Relaxed crystal structures

IrSb16Si15Te48 (P1), relaxed in r2SCAN+rVV10:
{"group": "P1", "cell": {"a": 14.397, "b": 14.35, "c": 16.615, "alpha": 64.44, "beta": 64.41, "gamma": 60.12}, "sites": [["Sb", "1a", 0.4167, 0.4167, 0.2498], ["Sb", "1a", 0.0842, 0.0774, 0.2503], ["Sb", "1a", 0.4143, 0.4152, 0.7514], ["Sb", "1a", 0.0808, 0.0819, 0.7514], ["Sb", "1a", 0.4121, 0.9139, 0.2496], ["Sb", "1a", 0.0802, 0.5852, 0.2499], ["Sb", "1a", 0.414, 0.915, 0.7519], ["Sb", "1a", 0.0812, 0.582, 0.7514], ["Sb", "1a", 0.9156, 0.4118, 0.2537], ["Sb", "1a", 0.5788, 0.0801, 0.2541], ["Sb", "1a", 0.9149, 0.4155, 0.7508], ["Sb", "1a", 0.5808, 0.0815, 0.752], ["Sb", "1a", 0.9118, 0.9146, 0.2532], ["Sb", "1a", 0.5827, 0.579, 0.2534], ["Sb", "1a", 0.9146, 0.9154, 0.7506], ["Sb", "1a", 0.5812, 0.5814, 0.7519], ["Ir", "1a", 0.2829, 0.7708, 0.1493], ["Si", "1a", 0.2305, 0.7287, 0.3039], ["Si", "1a", 0.2741, 0.7752, 0.6714], ["Si", "1a", 0.2208, 0.7222, 0.8314], ["Si", "1a", 0.2746, 0.2768, 0.1711], ["Si", "1a", 0.2211, 0.2227, 0.3316], ["Si", "1a", 0.2744, 0.2756, 0.6713], ["Si", "1a", 0.2211, 0.2218, 0.8314], ["Si", "1a", 0.7729, 0.7741, 0.1729], ["Si", "1a", 0.7194, 0.7211, 0.3335], ["Si", "1a", 0.7747, 0.775, 0.671], ["Si", "1a", 0.7214, 0.7216, 0.831], ["Si", "1a", 0.7749, 0.2729, 0.1732], ["Si", "1a", 0.7213, 0.22, 0.3338], ["Si", "1a", 0.774, 0.2751, 0.6717], ["Si", "1a", 0.721, 0.2216, 0.8317], ["Te", "1a", 0.205, 0.5429, 0.3804], ["Te", "1a", 0.291, 0.9558, 0.1189], ["Te", "1a", 0.365, 0.7053, 0.3802], ["Te", "1a", 0.1119, 0.8008, 0.1171], ["Te", "1a", 0.0448, 0.865, 0.3803], ["Te", "1a", 0.4749, 0.619, 0.1162], ["Te", "1a", 0.2022, 0.5368, 0.8875], ["Te", "1a", 0.2928, 0.9605, 0.6157], ["Te", "1a", 0.3675, 0.7038, 0.8883], ["Te", "1a", 0.1268, 0.7941, 0.6151], ["Te", "1a", 0.0357, 0.8698, 0.8868], ["Te", "1a", 0.4585, 0.6276, 0.6151], ["Te", "1a", 0.203, 0.0371, 0.3867], ["Te", "1a", 0.2932, 0.4626, 0.1147], ["Te", "1a", 0.368, 0.2044, 0.3882], ["Te", "1a", 0.1272, 0.2938, 0.116], ["Te", "1a", 0.0367, 0.3697, 0.3884], ["Te", "1a", 0.4588, 0.1284, 0.1159], ["Te", "1a", 0.2024, 0.0365, 0.8875], ["Te", "1a", 0.293, 0.4608, 0.6153], ["Te", "1a", 0.3686, 0.202, 0.888], ["Te", "1a", 0.1277, 0.2945, 0.6143], ["Te", "1a", 0.0364, 0.3692, 0.8874], ["Te", "1a", 0.4592, 0.1279, 0.6158], ["Te", "1a", 0.7045, 0.5341, 0.391], ["Te", "1a", 0.7893, 0.9602, 0.118], ["Te", "1a", 0.869, 0.7028, 0.3874], ["Te", "1a", 0.6263, 0.7923, 0.1159], ["Te", "1a", 0.5349, 0.8679, 0.3896], ["Te", "1a", 0.9572, 0.6264, 0.117], ["Te", "1a", 0.7034, 0.5359, 0.8867], ["Te", "1a", 0.7933, 0.9603, 0.6145], ["Te", "1a", 0.8686, 0.7031, 0.8872], ["Te", "1a", 0.6267, 0.7933, 0.6157], ["Te", "1a", 0.5365, 0.8683, 0.8879], ["Te", "1a", 0.9596, 0.6277, 0.6151], ["Te", "1a", 0.6979, 0.0373, 0.3914], ["Te", "1a", 0.7953, 0.4571, 0.1183], ["Te", "1a", 0.868, 0.2018, 0.3899], ["Te", "1a", 0.6281, 0.2904, 0.1172], ["Te", "1a", 0.5357, 0.3695, 0.3874], ["Te", "1a", 0.9595, 0.1259, 0.1161], ["Te", "1a", 0.7029, 0.0361, 0.8876], ["Te", "1a", 0.7922, 0.4608, 0.6159], ["Te", "1a", 0.8685, 0.2032, 0.8875], ["Te", "1a", 0.6266, 0.2937, 0.6157], ["Te", "1a", 0.5361, 0.3689, 0.8877], ["Te", "1a", 0.9591, 0.1284, 0.6151]]}
